Relaxed structures: P63/mmc Na3P(10-11) on I-42d CuGaS2(101)

2 cells of Na3P(10-11) on 3 of CuGaS2(101), with [2-1-1-3] along [1-3-1]; the film is strained by +2.1% and −3.9% in the plane and +0.8% along its normal. The learned potential PET-MAD placed the film on the substrate, for up to three pairs of terminations. DFT then relaxed up to 6 Å on each side of the interface, with the rest of the substrate held and the rest of the film rigid, and the same atoms of each slab alone.

The interface (30 Cu, 30 Ga, 72 Na, 24 P and 60 S atoms), relaxed in r2SCAN+rVV10:
216
Lattice="7.9583 5.8653 0 -7.9583 5.8653 0 0 0 60.48" pbc="T T F"
S -6.631 5.031 7.04
S -1.326 5.031 7.04
S 3.98 5.031 7.04
S 1.266 2.735 8.027
S -1.387 8.601 8.027
S 3.919 8.601 8.027
Ga -5.686 6.636 8.166
Ga -0.381 6.636 8.166
Ga 4.925 6.636 8.166
Ga -2.661 4.394 8.72
Ga 2.645 4.394 8.72
Ga -0.008 10.259 8.72
S -3.904 6.236 9.448
S 1.401 6.236 9.448
S 6.707 6.236 9.448
Cu 0.099 2.175 9.908
Cu -2.554 8.04 9.908
Cu 2.752 8.04 9.908
S -1.339 3.873 10.55
S 3.967 3.873 10.55
S 1.314 9.738 10.55
Cu -5.339 5.646 11.131
Cu -0.033 5.646 11.131
Cu 5.272 5.646 11.131
S 1.327 1.569 11.743
S -1.326 7.435 11.743
S 3.98 7.435 11.743
Ga -2.653 3.332 12.332
Ga 2.653 3.332 12.332
Ga 0 9.197 12.332
S -3.982 5.098 12.923
S 1.324 5.098 12.923
S 6.629 5.098 12.923
Ga 0 0.999 13.515
Ga -2.653 6.865 13.515
Ga 2.653 6.865 13.515
S -1.326 2.767 14.108
S -3.979 8.632 14.108
S 1.326 8.632 14.108
Cu -5.306 4.532 14.698
Cu 0 4.532 14.698
Cu 5.306 4.532 14.698
S -6.629 6.298 15.289
S -1.324 6.298 15.289
S 3.982 6.298 15.289
Cu -2.653 2.199 15.881
Cu 2.653 2.199 15.881
Cu 0 8.065 15.881
S -3.979 3.964 16.47
S 1.326 3.964 16.47
S -1.326 9.83 16.47
Ga -2.653 5.732 17.064
Ga 2.653 5.732 17.064
Ga 0 11.597 17.064
S -1.329 1.633 17.655
S -3.982 7.498 17.655
S 1.324 7.498 17.655
Ga 0 3.399 18.247
Ga -2.653 9.264 18.247
Ga 2.653 9.264 18.247
S -6.632 5.166 18.84
S -1.326 5.166 18.84
S 3.979 5.166 18.84
Cu -5.306 6.931 19.43
Cu 0 6.932 19.43
Cu 5.306 6.931 19.43
S 1.329 2.832 20.021
S -1.324 8.698 20.021
S 3.982 8.698 20.021
Cu -2.653 4.599 20.613
Cu 2.653 4.599 20.613
Cu 0 10.464 20.613
S -3.979 6.364 21.202
S 1.326 6.364 21.202
S 6.632 6.364 21.202
Ga 0 2.266 21.796
Ga -2.653 8.131 21.796
Ga 2.653 8.131 21.796
S -1.329 4.032 22.387
S 3.977 4.032 22.387
S 1.324 9.898 22.387
Ga -5.306 5.798 22.979
Ga 0 5.798 22.979
Ga 5.306 5.799 22.979
S 1.326 1.701 23.572
S -1.326 7.566 23.572
S 3.979 7.566 23.572
Cu -2.653 3.466 24.162
Cu 2.653 3.466 24.162
Cu 0 9.331 24.162
S -3.975 5.226 24.746
S 6.656 5.235 24.743
S 1.338 5.235 24.762
Cu 0.011 1.136 25.362
Cu -2.635 6.969 25.351
Cu 2.671 6.987 25.371
S -1.303 2.929 25.883
S -3.947 8.755 25.915
S 1.335 8.768 25.893
Ga 5.356 4.629 26.52
Ga -5.301 4.654 26.519
Ga 0.043 4.638 26.562
S -1.297 6.431 27.115
S -6.583 6.451 27.098
S 4.103 6.455 27.074
Ga 2.771 2.321 27.746
Ga -2.593 2.391 27.688
Ga 0.007 8.262 27.674
S -4.052 4.026 28.322
S 1.404 4.068 28.329
Cu 2.402 6.049 28.343
S -1.367 9.96 28.358
Cu -2.965 6.014 28.488
Cu 7.647 6.076 28.512
S -1.185 2.149 29.416
S 1.084 7.432 29.462
S -4.318 7.332 29.678
Na 1.406 2.505 30.868
Na -2.662 4.042 30.946
Na -5.873 5.204 30.892
Cu 6.931 6.49 30.9
Cu 2.445 8.244 30.882
Na -0.584 8.904 31.142
Na 0.401 5.423 31.201
Cu -2.845 7.087 31.276
Na 4.008 5.774 31.419
P -0.507 11.333 32.65
P 3.484 8.719 32.654
P -1.53 6.687 32.924
P 2.353 3.982 32.999
Na -2.602 9.575 33.403
Na -2.113 1.775 33.553
Na 1.688 6.745 33.63
Na 1.488 10.112 33.955
Na 1.05 1.651 34.087
Na -3.199 4.813 34.224
Na 0.014 4.578 34.73
Na -4.044 7.655 34.788
Na -0.874 7.601 35.544
Na 3.144 4.72 35.559
Na 7.086 5.698 35.603
Na 3.349 8.52 35.657
P -1.607 2.732 36.194
P -5.551 5.671 36.199
P 1.528 6.64 36.81
P -2.451 9.573 36.81
Na 4.741 6.634 37.45
Na 0.762 9.567 37.45
Na 0.743 1.726 37.472
Na -3.236 4.658 37.472
Na -0.047 4.668 38.093
Na -4.026 7.6 38.093
Na 3.092 4.636 38.756
Na -0.887 7.569 38.756
Na -1.697 2.669 39.398
Na 6.28 4.643 39.377
Na -5.676 5.601 39.398
Na 2.301 7.575 39.377
P 1.519 2.659 40.04
P -2.46 5.592 40.04
P 4.657 6.574 40.656
P 0.678 9.506 40.656
Na -0.088 0.702 41.296
Na -4.067 3.635 41.296
Na -0.107 4.592 41.318
Na -4.087 7.524 41.318
Na 3.082 4.601 41.939
Na -0.897 7.534 41.939
Na 2.242 7.502 42.602
Na -1.737 10.435 42.602
Na 1.432 2.602 43.244
Na -2.547 5.535 43.244
Na 5.43 7.508 43.224
Na 1.45 10.441 43.224
P 0.669 5.525 43.886
P -3.31 8.458 43.886
P -0.172 0.642 44.502
P -4.151 3.574 44.502
Na -0.938 3.568 45.142
Na -4.917 6.501 45.142
Na 3.022 4.525 45.164
Na -0.958 7.458 45.164
Na 2.232 7.467 45.786
Na -1.747 10.4 45.786
Na 5.371 7.435 46.448
Na 1.392 10.368 46.448
Na 0.6 1.576 47.07
Na -3.379 4.509 47.07
Na 0.582 5.468 47.091
Na -3.397 8.401 47.091
P 3.798 5.459 47.732
P -0.181 8.391 47.732
P -0.993 3.529 48.312
P -4.972 6.462 48.312
Na 2.097 3.393 48.839
Na -1.883 6.326 48.839
Na 2.206 7.461 48.947
Na -1.773 10.394 48.947
Na 5.409 7.461 49.632
Na 1.43 10.393 49.632
Na -0.042 4.735 50.688
Na -4.022 7.668 50.688
Na 0.528 1.567 50.808
Na -3.451 4.5 50.808
Na 3.653 5.354 50.844
Na -0.326 8.287 50.844
P 6.709 5.413 51.555
P 2.73 8.346 51.555
P 2.126 3.436 52.32
P -1.854 6.368 52.32
Na 4.962 7.238 52.879
Na 0.983 10.171 52.879
Na 1.342 6.393 52.982
Na -2.638 9.325 52.982
Na -0.482 4.014 53.517
Na -4.461 6.947 53.517

The strained slab of P63/mmc Na3P(10-11) alone (72 Na and 24 P atoms), relaxed in r2SCAN+rVV10:
96
Lattice="7.9583 5.8653 0 -7.9583 5.8653 0 0 0 35.84" pbc="T T F"
Na -3.069 4.612 6.83
Na 0.939 1.686 6.852
Na 4.443 6.204 6.999
Na -3.35 8.254 7.017
Na 0.574 5.27 7.07
Na 0.3 8.915 7.33
P 7.227 5.728 8.029
P 3.242 8.654 8.04
P 2.538 3.729 8.383
P -1.523 6.616 8.358
Na -6.188 4.925 9.068
Na -2.268 1.893 9.162
Na 5.466 4.065 9.302
Na 2.02 6.57 9.287
Na -3.113 4.696 9.846
Na 0.843 1.904 9.87
Na -3.899 7.562 10.294
Na -0.115 4.853 10.385
Na -0.666 7.833 10.853
Na 7.193 5.714 11.076
Na 3.123 8.671 11.075
Na 3.04 4.497 11.189
P -1.526 2.793 11.746
P -5.53 5.715 11.733
P 1.558 6.655 12.303
P -2.421 9.588 12.303
Na 4.772 6.649 12.943
Na 0.793 9.582 12.943
Na 0.773 1.741 12.965
Na -3.206 4.673 12.965
Na -0.017 4.683 13.586
Na -3.996 7.615 13.586
Na 3.123 4.651 14.249
Na -0.856 7.584 14.249
Na -1.666 2.684 14.891
Na 6.31 4.657 14.87
Na -5.646 5.616 14.891
Na 2.331 7.59 14.87
P 1.55 2.674 15.532
P -2.429 5.607 15.532
P 4.687 6.589 16.149
P 0.708 9.521 16.149
Na -0.057 0.717 16.789
Na -4.037 3.65 16.789
Na -0.077 4.607 16.811
Na -4.056 7.539 16.811
Na 3.112 4.616 17.432
Na -0.867 7.549 17.432
Na 2.273 7.517 18.095
Na -1.707 10.45 18.095
Na 1.463 2.617 18.737
Na -2.517 5.55 18.737
Na 5.46 7.523 18.717
Na 1.481 10.456 18.717
P 0.7 5.54 19.379
P -3.28 8.473 19.379
P -0.142 0.657 19.995
P -4.121 3.589 19.995
Na -0.908 3.583 20.635
Na -4.887 6.516 20.635
Na 3.052 4.54 20.657
Na -0.927 7.473 20.657
Na 2.262 7.482 21.279
Na -1.717 10.415 21.279
Na 5.402 7.45 21.941
Na 1.423 10.383 21.941
Na 0.631 1.591 22.563
Na -3.348 4.524 22.563
Na 0.613 5.483 22.584
Na -3.367 8.416 22.584
P 3.829 5.474 23.225
P -0.151 8.406 23.225
P -0.963 3.544 23.805
P -4.942 6.477 23.805
Na 2.127 3.409 24.332
Na -1.852 6.341 24.332
Na 2.237 7.476 24.44
Na -1.742 10.409 24.44
Na 5.439 7.476 25.125
Na 1.46 10.408 25.125
Na -0.012 4.75 26.181
Na -3.991 7.683 26.181
Na 0.559 1.583 26.301
Na -3.42 4.515 26.301
Na 3.683 5.369 26.337
Na -0.296 8.302 26.337
P 6.74 5.428 27.048
P 2.761 8.361 27.048
P 2.156 3.451 27.813
P -1.823 6.383 27.813
Na 4.992 7.253 28.372
Na 1.013 10.186 28.372
Na 1.372 6.408 28.475
Na -2.607 9.34 28.475
Na -0.452 4.029 29.01
Na -4.431 6.962 29.01

The interface (30 Cu, 30 Ga, 72 Na, 24 P and 60 S atoms), relaxed in r2SCAN+rVV10:
216
Lattice="7.9583 5.8653 0 -7.9583 5.8653 0 0 0 60.48" pbc="T T F"
S -6.631 5.031 7.339
S -1.326 5.031 7.339
S 3.98 5.031 7.339
S 1.266 2.735 8.326
S -1.387 8.601 8.326
S 3.919 8.601 8.326
Ga -5.686 6.636 8.465
Ga -0.381 6.636 8.465
Ga 4.925 6.636 8.465
Ga -2.661 4.394 9.019
Ga 2.645 4.394 9.019
Ga -0.008 10.259 9.019
S -3.904 6.236 9.748
S 1.401 6.236 9.748
S 6.707 6.236 9.748
Cu 0.099 2.175 10.208
Cu -2.554 8.04 10.208
Cu 2.752 8.04 10.208
S -1.339 3.873 10.849
S 3.967 3.873 10.849
S 1.314 9.738 10.849
Cu -5.339 5.646 11.43
Cu -0.033 5.646 11.43
Cu 5.272 5.646 11.43
S 1.327 1.569 12.042
S -1.326 7.435 12.042
S 3.98 7.435 12.042
Ga -2.653 3.332 12.631
Ga 2.653 3.332 12.631
Ga 0 9.197 12.631
S -3.982 5.098 13.223
S 1.324 5.098 13.223
S 6.629 5.098 13.223
Ga 0 0.999 13.814
Ga -2.653 6.865 13.814
Ga 2.653 6.865 13.814
S -1.326 2.767 14.408
S -3.979 8.632 14.408
S 1.326 8.632 14.408
Cu -5.306 4.532 14.997
Cu 0 4.532 14.997
Cu 5.306 4.532 14.997
S -6.629 6.298 15.589
S -1.324 6.298 15.589
S 3.982 6.298 15.589
Cu -2.653 2.199 16.18
Cu 2.653 2.199 16.18
Cu 0 8.065 16.18
S -3.979 3.964 16.769
S 1.326 3.964 16.769
S -1.326 9.83 16.769
Ga -2.653 5.732 17.363
Ga 2.653 5.732 17.363
Ga 0 11.597 17.363
S -1.329 1.633 17.954
S -3.982 7.498 17.954
S 1.324 7.498 17.954
Ga 0 3.399 18.546
Ga -2.653 9.264 18.546
Ga 2.653 9.264 18.546
S -6.632 5.166 19.14
S -1.326 5.166 19.14
S 3.979 5.166 19.14
Cu -5.306 6.931 19.729
Cu 0 6.932 19.729
Cu 5.306 6.931 19.729
S 1.329 2.832 20.321
S -1.324 8.698 20.321
S 3.982 8.698 20.321
Cu -2.653 4.599 20.912
Cu 2.653 4.599 20.912
Cu 0 10.464 20.912
S -3.979 6.364 21.501
S 1.326 6.364 21.501
S 6.632 6.364 21.501
Ga 0 2.266 22.095
Ga -2.653 8.131 22.095
Ga 2.653 8.131 22.095
S -1.329 4.032 22.686
S 3.977 4.032 22.686
S 1.324 9.898 22.686
Ga -5.306 5.798 23.278
Ga 0 5.798 23.278
Ga 5.306 5.799 23.278
S 1.326 1.701 23.872
S -1.326 7.566 23.872
S 3.979 7.566 23.872
Cu -2.653 3.466 24.461
Cu 2.653 3.466 24.461
Cu 0 9.331 24.461
S 1.356 5.248 25.036
S 6.66 5.236 25.038
S -3.97 5.229 25.064
Cu -0.006 1.145 25.654
Cu -2.639 6.987 25.664
Cu 2.72 6.97 25.701
S -1.33 2.928 26.206
S 1.363 8.745 26.179
S -3.936 8.798 26.163
Ga -5.291 4.623 26.841
Ga 5.39 4.63 26.845
Ga 0.023 4.66 26.785
S -6.577 6.435 27.375
S -1.288 6.426 27.418
S 4.147 6.471 27.415
Ga 2.702 2.344 27.923
Ga 0.119 8.184 28.007
Ga -2.558 2.455 28.077
S 1.307 4.045 28.569
Cu 2.371 5.991 28.577
S -1.236 9.938 28.609
Cu -0.27 0.207 28.786
S -4.098 4.085 28.755
Cu -3.009 6.049 28.797
S -3.939 7.944 29.695
S 1.311 7.517 29.791
S -1.354 1.819 29.872
Na -0.428 5.364 30.523
Cu 2.398 9.431 30.595
Cu -2.84 6.826 31.17
Na 4.274 7.218 31.203
Na -0.861 8.944 31.228
Cu 0.065 2.669 31.281
Na 3.081 4.103 31.358
Na -5.613 6.47 31.398
Na 7.49 6.012 32.227
P 1.788 9.849 32.663
P -1.616 6.603 32.859
P 1.25 2.698 33.049
P 4.97 5.344 33.191
Na 1.097 7.071 33.158
Na -3.517 4.568 33.353
Na -3.608 8.436 33.693
Na -0.452 4.505 34.297
Na -0.63 9.527 34.259
Na 3.756 7.501 34.462
Na -1.074 1.545 34.863
Na 2.588 4.464 34.929
Na -5.975 6.973 35.231
Na 1.972 9.482 35.601
Na -2.075 6.48 35.684
Na 5.431 4.938 35.94
P -2.878 3.541 36.19
P 1.093 6.54 36.182
P -3.772 8.433 36.871
P 0.207 11.365 36.871
Na -0.579 4.549 37.534
Na -4.538 5.506 37.511
Na 3.401 7.482 37.534
Na -0.559 8.439 37.511
Na -1.368 1.607 38.155
Na 2.611 4.54 38.155
Na 1.771 1.639 38.817
Na 5.75 4.572 38.817
Na -3 7.498 39.439
Na 0.979 10.431 39.439
Na -3.018 3.606 39.46
Na 0.961 6.539 39.46
P 0.198 3.616 40.101
P 4.177 6.548 40.101
P -4.623 5.567 40.718
P -0.643 8.499 40.718
Na -1.429 1.683 41.38
Na 2.55 4.616 41.38
Na -1.409 5.573 41.357
Na 2.57 8.506 41.357
Na 1.761 1.674 42.001
Na 5.74 4.607 42.001
Na -3.058 7.571 42.663
Na 0.921 10.504 42.663
Na 0.111 3.673 43.306
Na -3.85 4.632 43.285
Na 4.09 6.606 43.306
Na 0.129 7.565 43.285
P -0.652 0.75 43.947
P 3.327 3.682 43.947
P -1.494 5.633 44.564
P 2.486 8.566 44.564
Na 1.7 1.75 45.226
Na -2.259 2.707 45.203
Na 5.679 4.683 45.226
Na 1.72 5.64 45.203
Na -3.069 7.606 45.847
Na 0.91 10.539 45.847
Na -3.908 4.705 46.51
Na 0.071 7.638 46.51
Na -0.721 4.699 47.131
Na 3.258 7.631 47.131
Na -0.739 0.807 47.152
Na 3.24 3.74 47.152
P -5.481 6.682 47.793
P -1.502 9.615 47.793
P -2.383 2.807 48.355
P 1.596 5.74 48.355
Na 0.869 2.815 49.028
Na 4.848 5.748 49.028
Na -3.158 7.696 49.09
Na 0.822 10.629 49.09
Na -3.897 4.758 49.737
Na 0.082 7.691 49.737
Na -0.802 4.804 50.239
Na 3.178 7.737 50.239
Na -5.645 6.791 50.847
Na -1.666 9.723 50.847
Na -1.676 1.949 50.974
Na 2.303 4.882 50.974
P -2.48 6.671 51.731
P 1.499 9.604 51.731
P 0.786 2.821 52.061
P 4.765 5.754 52.061
Na -0.31 0.233 52.913
Na 3.669 3.166 52.913
Na -4.521 5.26 53.078
Na -0.542 8.193 53.078
Na -0.881 4.617 53.247
Na 3.098 7.55 53.247

The strained slab of P63/mmc Na3P(10-11) alone (72 Na and 24 P atoms), relaxed in r2SCAN+rVV10:
96
Lattice="7.9583 5.8653 0 -7.9583 5.8653 0 0 0 35.84" pbc="T T F"
Na -0.407 4.599 6.994
Na 3.599 7.523 7.014
Na -0.822 8.803 7.103
Na -0.677 0.948 7.197
Na 3.234 3.94 7.251
Na -5.02 6.173 7.542
P -2.062 6.409 8.206
P 1.92 9.335 8.187
P 1.131 2.601 8.522
P 5.196 5.485 8.556
Na -3.517 4.249 9.209
Na 0.386 7.306 9.334
Na -3.229 8.52 9.456
Na 0.095 10.91 9.48
Na -0.466 4.505 10.01
Na 3.477 7.276 10.033
Na -1.218 1.636 10.446
Na 2.52 4.322 10.572
Na -5.967 7.197 10.991
Na -2.217 6.378 11.231
Na 1.912 9.362 11.242
Na 5.649 4.749 11.389
P -2.881 3.481 11.893
P 1.127 6.405 11.913
P -3.75 8.405 12.47
P 0.229 11.338 12.47
Na -0.557 4.522 13.133
Na -4.516 5.479 13.11
Na 3.423 7.455 13.133
Na -0.537 8.412 13.11
Na -1.346 1.58 13.754
Na 2.633 4.513 13.754
Na 1.793 1.612 14.416
Na 5.772 4.545 14.416
Na -2.978 7.471 15.038
Na 1.001 10.403 15.038
Na -2.996 3.579 15.059
Na 0.983 6.512 15.059
P 0.22 3.588 15.7
P 4.199 6.521 15.7
P -4.601 5.54 16.317
P -0.621 8.472 16.317
Na -1.407 1.656 16.979
Na 2.572 4.589 16.979
Na -1.387 5.546 16.956
Na 2.592 8.479 16.956
Na 1.783 1.647 17.6
Na 5.762 4.58 17.6
Na -3.036 7.544 18.262
Na 0.943 10.477 18.262
Na 0.133 3.646 18.905
Na -3.828 4.605 18.884
Na 4.112 6.579 18.905
Na 0.151 7.537 18.884
P -0.63 0.723 19.546
P 3.349 3.655 19.546
P -1.472 5.606 20.163
P 2.508 8.539 20.163
Na 1.722 1.723 20.825
Na -2.237 2.68 20.802
Na 5.701 4.655 20.825
Na 1.742 5.613 20.802
Na -3.047 7.579 21.446
Na 0.933 10.512 21.446
Na -3.886 4.678 22.108
Na 0.093 7.611 22.108
Na -0.699 4.671 22.73
Na 3.28 7.604 22.73
Na -0.717 0.78 22.751
Na 3.262 3.713 22.751
P -5.459 6.655 23.392
P -1.48 9.587 23.392
P -2.361 2.78 23.954
P 1.618 5.712 23.954
Na 0.891 2.788 24.627
Na 4.87 5.721 24.627
Na -3.135 7.669 24.689
Na 0.844 10.601 24.689
Na -3.875 4.731 25.336
Na 0.104 7.664 25.336
Na -0.779 4.777 25.838
Na 3.2 7.71 25.838
Na -5.623 6.763 26.446
Na -1.644 9.696 26.446
Na -1.654 1.922 26.573
Na 2.325 4.855 26.573
P -2.458 6.644 27.33
P 1.521 9.576 27.33
P 0.808 2.794 27.66
P 4.787 5.726 27.66
Na 3.691 3.138 28.512
Na 7.67 6.071 28.512
Na -4.499 5.233 28.677
Na -0.52 8.166 28.677
Na -0.859 4.59 28.846
Na 3.12 7.523 28.846

The interface (30 Cu, 30 Ga, 72 Na, 24 P and 60 S atoms), relaxed in r2SCAN+rVV10:
216
Lattice="7.9583 5.8653 0 -7.9583 5.8653 0 0 0 60.48" pbc="T T F"
S -1.647 1.563 7.342
S -4.299 7.428 7.342
S 1.006 7.428 7.342
Cu -0.073 0.267 7.896
Cu -2.726 6.132 7.896
Cu 2.58 6.132 7.896
Cu -0.305 2.854 8.548
Cu -2.958 8.719 8.548
Cu 2.348 8.719 8.548
S -6.537 4.95 8.848
S -1.231 4.95 8.848
S 4.074 4.95 8.848
Ga -5.22 6.821 9.299
Ga 0.085 6.821 9.299
Ga 5.391 6.821 9.299
S 1.361 2.685 10.004
S -1.292 8.55 10.004
S 4.013 8.55 10.004
Ga -2.66 4.486 10.594
Ga 2.645 4.486 10.594
Ga -0.008 10.351 10.594
S -3.987 6.245 11.178
S 1.318 6.245 11.178
S 6.624 6.245 11.178
Cu 0.001 2.138 11.755
Cu -2.652 8.004 11.755
Cu 2.654 8.004 11.755
S -1.324 3.899 12.355
S 3.982 3.899 12.355
S 1.329 9.764 12.355
Cu -5.306 5.665 12.946
Cu 0 5.665 12.946
Cu 5.306 5.665 12.946
S 1.326 1.565 13.536
S -1.326 7.43 13.536
S 3.979 7.43 13.536
Ga -2.653 3.332 14.129
Ga 2.653 3.332 14.129
Ga 0 9.197 14.129
S -3.982 5.098 14.721
S 1.324 5.098 14.721
S 6.629 5.098 14.721
Ga 0 0.999 15.312
Ga -2.653 6.865 15.312
Ga 2.653 6.865 15.312
S -1.326 2.767 15.906
S -3.979 8.632 15.906
S 1.326 8.632 15.906
Cu -5.306 4.532 16.495
Cu 0 4.532 16.495
Cu 5.306 4.532 16.495
S -6.629 6.298 17.087
S -1.324 6.298 17.087
S 3.982 6.298 17.087
Cu -2.653 2.199 17.678
Cu 2.653 2.199 17.678
Cu 0 8.065 17.678
S -3.979 3.964 18.267
S 1.326 3.964 18.267
S -1.326 9.83 18.267
Ga -2.653 5.732 18.861
Ga 2.653 5.732 18.861
Ga 0 11.597 18.861
S -1.329 1.633 19.453
S -3.982 7.498 19.453
S 1.324 7.498 19.453
Ga 0 3.399 20.044
Ga -2.653 9.264 20.044
Ga 2.653 9.264 20.044
S -6.632 5.166 20.638
S -1.326 5.166 20.638
S 3.979 5.166 20.638
Cu -5.306 6.931 21.227
Cu 0 6.932 21.227
Cu 5.306 6.931 21.227
S 1.329 2.832 21.819
S -1.324 8.698 21.819
S 3.982 8.698 21.819
Cu -2.653 4.599 22.41
Cu 2.653 4.599 22.41
Cu 0 10.464 22.41
S -3.979 6.364 22.999
S 1.326 6.364 22.999
S 6.632 6.364 22.999
Ga 0 2.266 23.593
Ga -2.653 8.131 23.593
Ga 2.653 8.131 23.593
S -1.329 4.032 24.184
S 3.977 4.032 24.184
S 1.324 9.898 24.184
Ga -5.288 5.771 24.759
Ga 0.018 5.793 24.764
Ga 5.294 5.822 24.772
S 1.356 1.708 25.329
S -1.289 7.564 25.343
S 3.953 7.559 25.402
Cu -2.61 3.411 25.979
Cu 2.663 3.471 26.025
Cu 0.058 9.294 26.049
S -3.962 5.184 26.504
S 1.36 5.299 26.548
S 6.708 5.279 26.47
Cu -0.016 1.257 27.125
Cu -2.567 6.882 27.093
Cu 2.688 7.09 27.301
S -3.722 8.782 27.591
S -1.335 2.96 27.826
S 1.158 8.652 27.951
Ga -5.307 4.468 28.199
Ga -0.047 4.769 28.288
Ga 5.401 4.851 28.272
Ga 2.207 2.519 28.383
S -6.589 6.359 28.768
S -1.443 6.376 28.991
S 4.208 6.604 28.988
S 1.536 4.113 29.812
Ga -2.437 2.586 29.908
S -4.184 4.026 30.074
Ga -0.276 8.008 30.093
S -1.458 9.976 30.071
Na 0.787 1.775 31.075
Na 3.952 3.263 31.136
Na 1.245 10.369 31.07
Na 2.613 6.815 31.183
Na -2.64 5.846 31.485
Na 5.634 5.909 31.785
P -1.62 2.749 32.095
P 0.137 7.72 32.33
Na 0.637 4.781 32.494
P -5.383 6.271 32.743
Na -4.135 3.808 33.175
P 3.485 5.065 33.275
Na 0.325 1.462 33.937
Na -4.2 8.262 33.974
Na 0.894 10.095 34.197
Na 4.908 7.127 34.454
Na 1.829 6.967 34.705
Na 5.625 4.303 35.078
Na -1.411 6.928 35.303
Na -1.461 3.393 35.609
Na -5.158 5.995 35.588
Na 2.536 4.287 35.721
P 3.384 9.061 36.168
P 7.321 6.176 36.28
P 0.242 5.207 36.879
P -3.737 8.139 36.879
Na 1.008 2.281 37.519
Na -2.971 5.213 37.519
Na 5.007 7.189 37.541
Na 1.028 10.121 37.541
Na 1.817 7.179 38.162
Na -2.162 10.112 38.162
Na 2.657 4.279 38.825
Na -1.322 7.211 38.825
Na -0.53 4.272 39.447
Na -4.51 7.205 39.447
Na -0.512 0.381 39.467
Na -4.491 3.313 39.467
P 4.23 6.255 40.109
P 0.251 9.188 40.109
P 1.092 2.341 40.725
P -2.887 5.274 40.725
Na -2.121 2.347 41.365
Na 5.857 4.323 41.387
Na -6.1 5.28 41.365
Na 1.878 7.256 41.387
Na 2.667 4.314 42.008
Na -1.312 7.246 42.008
Na -0.472 4.345 42.671
Na -4.451 7.278 42.671
Na 0.32 1.406 43.293
Na -3.659 4.339 43.293
Na 4.317 6.313 43.313
Na 0.338 9.245 43.313
P 1.101 6.322 43.955
P -2.878 9.255 43.955
P -2.037 2.408 44.571
P -6.016 5.34 44.571
Na 2.728 4.389 45.233
Na 6.688 5.347 45.211
Na -1.251 7.322 45.233
Na 2.708 8.279 45.211
Na -0.462 4.38 45.855
Na -4.441 7.313 45.855
Na 0.378 1.479 46.517
Na -3.601 4.412 46.517
Na 5.149 7.338 47.139
Na 1.17 10.271 47.139
Na 1.188 6.379 47.16
Na -2.791 9.312 47.16
P 1.951 3.456 47.801
P -2.028 6.389 47.801
P 6.811 5.446 48.363
P 2.832 8.379 48.363
Na 3.559 5.455 49.035
Na -0.42 8.387 49.035
Na -0.373 4.47 49.098
Na -4.352 7.403 49.098
Na 0.367 1.532 49.745
Na -3.612 4.465 49.745
Na 5.23 7.444 50.247
Na 1.251 10.376 50.247
Na 2.115 3.565 50.854
Na -1.864 6.497 50.854
Na 6.104 4.589 50.981
Na 2.125 7.521 50.981
P -1.05 3.445 51.739
P -5.029 6.378 51.739
P 3.642 5.46 52.068
P -0.337 8.393 52.068
Na 0.759 5.805 52.921
Na -3.22 8.738 52.921
Na 0.991 2.034 53.086
Na -2.988 4.967 53.086
Na 5.309 7.257 53.254
Na 1.33 10.19 53.254
